Relaxed structures: P-62m Pd2Si(11-21) on P63/mmc V2AlC(0001)

1 cell of Pd2Si(11-21) on 8 of V2AlC(0001), with [2-1-1-3] along [5-4-10]; the film is strained by +4.8% and +2.9% in the plane and −3.1% along its normal. The learned potential PET-MAD placed the film on the substrate, for up to three pairs of terminations. DFT then relaxed up to 6 Å on each side of the interface, with the rest of the substrate held and the rest of the film rigid, and the same atoms of each slab alone.

The interface (16 Al, 16 C, 30 Pd, 15 Si and 32 V atoms), relaxed in r2SCAN+rVV10:
109
Lattice="-1.4399 7.4818 0 -7.1993 -2.4939 0 0 0 36" pbc="T T F"
Al -7.198 -0.827 6.511
Al -4.318 -0.827 6.511
Al -5.758 1.667 6.511
Al -2.878 1.667 6.511
Al -7.198 4.161 6.511
Al -4.318 4.161 6.511
Al -1.438 4.161 6.511
Al -2.878 6.655 6.511
V -5.759 -1.661 8.716
V -7.199 0.833 8.716
V -4.319 0.833 8.716
V -1.439 0.833 8.716
V -5.759 3.327 8.716
V -2.879 3.327 8.716
V -4.319 5.821 8.716
V -1.439 5.821 8.716
C -7.199 -2.49 9.839
C -5.759 0.004 9.839
C -2.88 0.003 9.839
C -7.199 2.497 9.839
C -4.319 2.497 9.839
C -1.44 2.497 9.839
C -5.759 4.991 9.839
C -2.88 4.991 9.839
V -7.199 -0.829 10.971
V -4.319 -0.829 10.971
V -5.759 1.665 10.971
V -2.879 1.665 10.971
V -7.199 4.159 10.971
V -4.319 4.159 10.971
V -1.439 4.159 10.971
V -2.879 6.653 10.971
Al -5.76 -1.663 13.119
Al -7.199 0.831 13.119
Al -4.32 0.831 13.119
Al -1.44 0.831 13.119
Al -5.76 3.325 13.119
Al -2.88 3.325 13.119
Al -4.32 5.819 13.119
Al -1.44 5.819 13.119
V -7.192 -0.816 15.276
V -4.32 -0.806 15.295
V -5.756 1.662 15.291
V -2.902 1.651 15.293
V -4.328 4.143 15.276
V -7.209 4.156 15.265
V -1.445 4.165 15.266
V -2.906 6.665 15.301
C -5.757 0.024 16.431
C -7.217 2.504 16.388
C -4.337 2.482 16.43
C -1.452 2.48 16.369
C -8.631 4.98 16.376
C -5.754 5.004 16.366
C -2.872 4.987 16.378
C -2.901 0.013 16.481
V -5.751 -1.674 17.455
V -1.398 0.825 17.48
V -7.245 0.851 17.467
V -2.867 3.328 17.457
V -5.8 3.356 17.466
V -4.298 5.785 17.487
V -1.453 5.826 17.53
V -4.352 0.856 17.607
Si -2.246 1.896 19.52
Pd -6.8 -0.577 19.621
Si -6.313 1.981 19.643
Pd -4.341 3.684 19.632
Si -5.664 5.932 19.555
Pd -7.336 4.2 19.707
Pd -1.572 4.238 19.766
Pd -3.186 6.788 19.831
Pd -4.282 0.762 20.36
Si -0.418 0.735 21.566
Si -3.458 4.872 21.588
Pd -2.635 2.533 21.849
Pd -5.161 -1.536 21.872
Pd -7.04 0.722 22.069
Pd -5.481 3.215 22.091
Pd -1.243 5.873 22.148
Pd -2.415 -0.334 22.562
Si -4.617 0.947 22.728
Si -1.416 3.61 23.822
Si -6.687 4.353 23.825
Pd -0.299 1.088 24.005
Pd -3.913 4.662 24.001
Pd -4.624 -0.803 24.442
Pd -3.08 1.869 24.445
Pd -6.045 1.799 24.476
Si -2.145 -0.452 25.004
Pd -1.353 5.742 24.972
Si -6.329 -0.258 26.023
Si -4.402 3.079 26.023
Pd -1.536 3.239 26.33
Pd -6.476 4.659 26.329
Pd -0.677 0.502 26.718
Pd -3.673 5.283 26.718
Pd -3.634 0.406 26.777
Pd -6.205 1.894 27.128
Si -1.222 5.672 27.419
Pd -6.099 -0.669 28.429
Pd -3.932 3.08 28.427
Si -1.893 1.614 28.484
Si -5.244 5.785 28.486
Pd -1.024 3.82 29.015
Pd -6.72 3.929 29.014
Pd -2.839 6.603 28.96
Pd -3.784 0.495 29.514
Si -5.827 1.675 29.457

The strained slab of P-62m Pd2Si(11-21) alone (30 Pd and 15 Si atoms), relaxed in r2SCAN+rVV10:
45
Lattice="-1.4399 7.4818 0 -7.1993 -2.4939 0 0 0 23.04" pbc="T T F"
Pd -6.933 -0.408 6.556
Si -2.162 1.852 6.593
Pd -4.588 3.78 6.559
Si -5.662 5.955 6.556
Pd -1.874 -0.639 6.776
Pd -1.714 4.198 6.839
Pd -7.418 4.343 6.83
Si -6.533 2.104 6.955
Pd -4.353 0.855 7.143
Si -0.347 0.618 8.369
Si -3.588 4.939 8.39
Pd -5.133 -1.393 8.802
Pd -2.81 2.606 8.803
Pd -7.113 0.68 9.061
Pd -5.599 3.286 9.055
Pd -1.327 5.744 9.152
Pd -2.438 -0.277 9.491
Si -4.632 0.989 9.588
Si -1.471 3.604 10.794
Si -6.752 4.429 10.789
Pd -0.246 0.965 10.867
Pd -3.862 4.687 10.869
Pd -4.648 -0.782 11.369
Pd -6.068 1.819 11.403
Pd -3.103 1.89 11.372
Si -2.168 -0.432 11.931
Pd -1.377 5.763 11.899
Si -6.353 -0.238 12.95
Si -4.425 3.1 12.95
Pd -1.559 3.259 13.257
Pd -6.499 4.68 13.257
Pd -0.7 0.523 13.645
Pd -3.696 5.303 13.645
Pd -3.658 0.426 13.705
Pd -6.229 1.914 14.055
Si -1.246 5.692 14.346
Pd -6.122 -0.649 15.356
Si -1.917 1.635 15.411
Pd -3.955 3.101 15.354
Si -5.268 5.805 15.413
Pd -1.048 3.841 15.942
Pd -6.743 3.949 15.941
Pd -2.862 6.624 15.887
Pd -3.807 0.515 16.441
Si -5.851 1.695 16.385

The interface (16 Al, 16 C, 30 Pd, 15 Si and 32 V atoms), relaxed in r2SCAN+rVV10:
109
Lattice="-1.4399 7.4818 0 -7.1993 -2.4939 0 0 0 36" pbc="T T F"
V -7.2 -0.833 6.576
V -4.321 -0.833 6.576
V -5.761 1.661 6.576
V -2.881 1.661 6.576
V -7.2 4.155 6.576
V -4.321 4.155 6.576
V -1.441 4.155 6.576
V -2.881 6.649 6.576
C -5.759 -0.001 7.64
C -2.879 -0.001 7.64
C 0 -0.001 7.64
C -7.199 2.493 7.64
C -4.319 2.493 7.64
C -1.44 2.493 7.64
C -5.759 4.987 7.64
C -2.879 4.987 7.64
V -5.757 -1.663 8.775
V -7.197 0.831 8.775
V -4.317 0.831 8.775
V -1.437 0.831 8.775
V -5.757 3.325 8.775
V -2.877 3.325 8.775
V -4.317 5.819 8.775
V -1.437 5.819 8.775
Al -7.199 -0.831 10.926
Al -4.32 -0.831 10.926
Al -5.76 1.663 10.926
Al -2.88 1.663 10.926
Al -7.199 4.157 10.926
Al -4.32 4.157 10.926
Al -1.44 4.157 10.926
Al -2.88 6.651 10.926
V -5.756 -1.665 13.089
V -7.195 0.827 13.086
V -4.315 0.823 13.078
V -1.43 0.832 13.082
V -5.76 3.322 13.084
V -2.868 3.318 13.077
V -4.314 5.816 13.075
V -1.427 5.821 13.082
C -7.193 -2.488 14.21
C -5.758 -0.004 14.213
C -2.874 -0.005 14.192
C -7.201 2.501 14.212
C -4.316 2.486 14.189
C -1.436 2.492 14.209
C -5.754 4.981 14.202
C -2.872 4.987 14.184
V -7.209 -0.83 15.347
V -4.304 -0.841 15.314
V -5.761 1.666 15.31
V -2.883 1.653 15.314
V -4.299 4.146 15.296
V -7.199 4.172 15.345
V -1.45 4.163 15.32
V -2.872 6.646 15.3
Al -4.37 0.81 17.399
Al -1.473 0.826 17.449
Al -7.212 0.869 17.433
Al -5.723 3.365 17.374
Al -4.21 5.741 17.372
Al -5.807 -1.596 17.523
Al -2.891 3.272 17.517
Al -1.343 5.828 17.518
Pd -2.802 6.668 19.424
Si -3.889 -0.95 19.475
Pd -5.906 0.423 19.511
Pd -3.161 1.472 19.552
Pd -1.465 3.988 19.562
Pd -4.474 4.185 19.565
Si -6.54 2.81 19.691
Pd -7.296 5.197 20.123
Si -0.808 1.632 20.253
Si -4.83 1.889 21.461
Si -2.89 5.081 21.458
Pd -3.916 -0.394 21.787
Pd -7.655 2.937 21.807
Pd -2.395 2.641 22.036
Pd -1.009 0.014 22.076
Pd -6.704 0.217 22.115
Pd -4.972 4.132 22.433
Si -7.183 5.395 22.623
Si -2.59 0.532 23.816
Si -7.919 1.356 23.816
Pd -5.048 1.644 23.922
Pd -2.865 5.397 23.924
Pd -7.224 -1.246 24.411
Pd -4.259 -1.175 24.381
Pd -7.243 3.635 24.378
Pd -2.533 2.698 24.908
Si -4.763 3.985 24.94
Si -5.581 0.035 25.959
Si -1.749 6.673 25.959
Pd -2.715 0.194 26.266
Pd -7.655 1.615 26.265
Pd -4.852 2.238 26.654
Pd -6.253 4.843 26.713
Pd -3.296 4.94 26.653
Pd -7.385 -1.151 27.064
Si -2.401 2.628 27.355
Pd -5.111 0.036 28.363
Si -6.423 2.74 28.421
Si -4.512 6.051 28.42
Pd -1.518 6.262 28.364
Pd -0.699 3.378 28.95
Pd -4.018 3.559 28.895
Pd -2.203 0.776 28.95
Si -7.006 -1.37 29.393
Pd -6.402 4.932 29.45
